Relaxed crystal structures

Li3VS4 (I-42m), relaxed in r2SCAN:
{"group": "I-42m", "cell": {"a": 5.559, "c": 10.644}, "sites": [["V", "2a", 0, 0, 0], ["Li", "2b", 0, 0, 0.5], ["Li", "4d", 0, 0.5, 0.25], ["S", "8i", 0.2241, 0.2241, 0.1159]]}

Ag3VS4 (P-43m), relaxed in r2SCAN:
{"group": "P-43m", "cell": {"a": 5.982}, "sites": [["Ag", "3d", 0.5, 0, 0], ["V", "1a", 0, 0, 0], ["S", "4e", 0.2155, 0.2155, 0.2155]]}

Ag3TaS4 (I-42m), relaxed in r2SCAN:
{"group": "I-42m", "cell": {"a": 5.782, "c": 11.259}, "sites": [["Ta", "2a", 0, 0, 0], ["Ag", "2b", 0, 0, 0.5], ["Ag", "4d", 0, 0.5, 0.25], ["S", "8i", 0.2293, 0.2293, 0.1167]]}

Ag3TaS4 (P-43m), relaxed in r2SCAN:
{"group": "P-43m", "cell": {"a": 5.734}, "sites": [["Ag", "3c", 0, 0.5, 0.5], ["Ta", "1a", 0, 0, 0], ["S", "4e", 0.2307, 0.2307, 0.2307]]}

Ag3NbS4 (Pmn21), relaxed in r2SCAN:
{"group": "Pmn2_1", "cell": {"a": 7.914, "b": 6.955, "c": 6.805}, "sites": [["Ag", "2a", 0, 0.1537, 0], ["Ag", "4b", 0.2509, 0.6772, 0.0073], ["Nb", "2a", 0, 0.8233, 0.4862], ["S", "2a", 0, 0.133, 0.37], ["S", "2a", 0, 0.826, 0.8216], ["S", "4b", 0.2388, 0.6669, 0.3759]]}
